Relaxed surfaces of Mo3B4O15 (Pm)

Miller indices refer to the conventional cell with roughly a = 3.9 Å, b = 16.8 Å, c = 4.2 Å, beta = 90.1°. A slab's termination, or an adsorbate's site, needn't be the most stable one. Unless it was free, the lattice is the bulk crystal's, which may come from another functional.

A (010) slab (8 B, 6 Mo and 30 O atoms), relaxed in r2SCAN:
44
Lattice="3.8537 0 0 -0.0268 8.4757 0 0 0 31.3425" pbc="T T F"
O 0.844 2.6 7.878
O 0.534 5.284 7.942
O 0.676 8.18 8.23
Mo 1.003 1.392 9.012
Mo 0.369 6.51 9.056
O 2.743 1.22 9.207
O 2.485 6.68 9.244
O 0.758 1.979 10.82
O 0.604 6.043 10.871
O 1.604 0.074 11.893
B 1.441 1.438 11.872
O 1.672 4.272 11.924
B 1.434 5.607 11.856
O 1.981 6.42 12.809
O 1.958 2.169 12.901
B 2.208 3.511 12.914
B 2.167 7.765 12.852
O 2.987 8.274 13.817
O 3.02 4.021 13.882
Mo 3.31 0.167 15.642
O 1.157 8.341 15.637
O 3.211 1.862 15.664
O 1.171 4.103 15.706
Mo 3.297 4.405 15.701
O 3.198 6.1 15.678
O 3.001 4.036 17.526
O 3.007 8.259 17.461
O 1.944 6.407 18.441
B 2.195 7.749 18.429
O 1.995 2.182 18.533
B 2.18 3.527 18.49
O 1.685 0.034 19.419
O 1.59 4.312 19.449
B 1.448 1.369 19.487
B 1.428 5.676 19.471
O 0.617 1.805 20.472
O 0.745 6.217 20.523
O 2.498 2.442 22.098
O 2.73 5.458 22.136
Mo 0.382 2.273 22.286
Mo 0.99 5.63 22.33
O 0.69 3.942 23.113
O 0.547 1.046 23.401
O 0.831 6.837 23.465

A (010) slab (4 B, 3 Mo and 15 O atoms), relaxed in r2SCAN with the first 9 atoms held:
22
Lattice="3.8537 0 0 -0.0134 4.2379 0 0 0 29.534" pbc="T T F"
O 0.709 1.733 12.763
B 1.532 1.227 13.724
O 1.737 4.12 13.747
O 2.102 2.002 14.696
B 2.311 3.348 14.719
O 3.131 3.861 15.681
O 3.334 1.694 17.503
O 1.292 3.935 17.503
Mo 3.418 4.236 17.503
O 0.735 3.479 6.894
O 2.654 1.452 7.005
Mo 0.783 1.793 7.227
O 0.709 1.696 8.997
O 0.65 3.795 10.822
O 2.623 1.831 10.916
Mo 0.589 2.101 10.934
O 3.127 3.858 19.306
O 1.989 2.011 20.184
B 2.257 3.34 20.243
B 1.399 1.219 21.165
O 1.672 4.118 21.19
O 0.501 1.764 21.97

A (100) slab (12 B, 9 Mo and 45 O atoms), relaxed in r2SCAN with the first 22 atoms held:
66
Lattice="4.2379 0 0 0 16.7625 0 0 0 28.7429" pbc="T T F"
Mo 2.115 6.565 12.87
Mo 2.115 10.197 12.87
O 3.811 6.591 12.975
O 3.811 10.171 12.975
O 1.718 4.741 13.155
O 1.712 8.381 13.16
O 1.718 12.022 13.155
O 3.919 0 13.746
B 1.21 3.779 13.977
B 1.21 12.984 13.977
O 4.102 3.756 14.192
O 4.102 13.006 14.192
O 1.983 2.808 14.549
O 1.983 13.955 14.549
B 3.329 2.785 14.763
B 3.329 13.978 14.763
O 1.815 6.549 14.997
O 1.815 10.213 14.997
O 3.839 1.822 15.584
O 3.839 14.94 15.584
O 1.672 0 15.78
Mo 4.213 0 15.873
O 1.945 6.526 7.096
O 1.945 10.236 7.096
Mo 2.127 6.587 8.754
Mo 2.127 10.175 8.754
O 3.835 6.592 8.985
O 3.835 10.17 8.985
O 1.714 4.754 9.226
O 1.716 8.381 9.167
O 1.714 12.009 9.226
B 1.217 3.834 10.034
B 1.217 12.929 10.034
O 4.103 3.77 10.303
O 4.103 12.993 10.303
O 1.973 2.817 10.621
O 1.973 13.945 10.621
B 3.316 2.762 10.698
B 3.316 14.001 10.698
O 3.844 1.57 11.226
O 1.851 6.55 11.189
O 1.851 10.213 11.189
O 3.844 15.192 11.226
Mo 0.034 0 12.037
O 1.732 0 11.995
Mo 2.145 6.658 16.676
Mo 2.145 10.105 16.676
O 3.846 6.717 16.759
O 3.846 10.046 16.759
O 1.728 8.381 17.327
O 3.9 0 17.569
O 1.726 5.15 17.609
O 1.726 11.613 17.609
O 4.104 3.848 18.118
B 1.21 3.916 18.051
B 1.21 12.846 18.051
O 4.104 12.915 18.118
O 1.998 2.896 18.412
O 1.998 13.867 18.412
B 3.35 2.81 18.661
B 3.35 13.952 18.661
O 3.846 1.856 19.439
O 3.846 14.906 19.439
O 1.692 0 19.625
Mo 4.221 0 19.804
O 3.984 0 21.462

A (110) slab (12 B, 9 Mo and 45 O atoms), relaxed in r2SCAN with the first 26 atoms held:
66
Lattice="4.2379 0 0 0.0122 17.1998 0 0 0 26.9154" pbc="T T F"
O 1.84 6.673 11.046
B 1.235 13.173 11.493
O 4.126 13.147 11.707
O 1.84 10.244 11.867
O 3.943 16.908 12.114
O 2.008 13.991 12.268
B 3.353 13.966 12.482
O 1.731 4.46 12.601
Mo 2.127 6.303 12.732
O 3.823 6.304 12.84
B 1.222 3.339 13.187
O 4.114 3.269 13.39
O 1.724 8.007 13.421
O 1.995 2.264 13.526
Mo 2.127 9.842 13.545
O 3.863 14.72 13.498
O 3.823 9.793 13.642
B 3.341 2.194 13.729
O 1.696 16.452 14.097
O 1.731 11.556 14.232
Mo 4.238 16.431 14.187
O 3.851 1.072 14.314
O 1.827 5.81 14.801
B 1.222 12.309 15.249
O 4.114 12.283 15.463
O 3.931 16.044 15.87
O 1.934 7.113 7.277
O 1.905 11.489 8.452
O 0.111 13.054 8.719
O 2.23 13.998 8.685
Mo 2.206 6.836 8.907
O 1.839 4.981 8.984
B 1.473 12.833 8.962
B 3.543 14.091 8.955
O 3.913 6.893 9.074
B 1.33 3.82 9.424
O 1.854 8.782 9.391
O 3.982 15.318 9.534
O 3.944 1.288 9.615
B 3.437 2.577 9.63
O 4.214 3.682 9.578
O 2.089 2.698 9.668
Mo 2.213 10.441 9.915
O 3.905 10.424 10.041
Mo 0.11 16.876 10.422
O 1.809 16.883 10.403
O 1.734 12.432 10.461
O 1.799 9.41 15.523
O 2.001 13.104 16.023
B 3.349 13.095 16.282
Mo 2.177 5.434 16.476
O 3.876 5.415 16.512
O 1.733 3.743 17.018
O 3.908 8.581 17.119
B 1.212 2.466 17.247
Mo 2.193 8.765 17.156
O 4.104 2.374 17.289
O 3.844 13.805 17.302
O 1.995 1.389 17.416
O 1.778 6.855 17.527
B 3.349 1.257 17.631
O 1.711 15.532 17.932
Mo 4.241 15.472 18.136
O 3.845 0.158 18.186
O 1.881 9.884 18.366
O 4.041 15.084 19.748
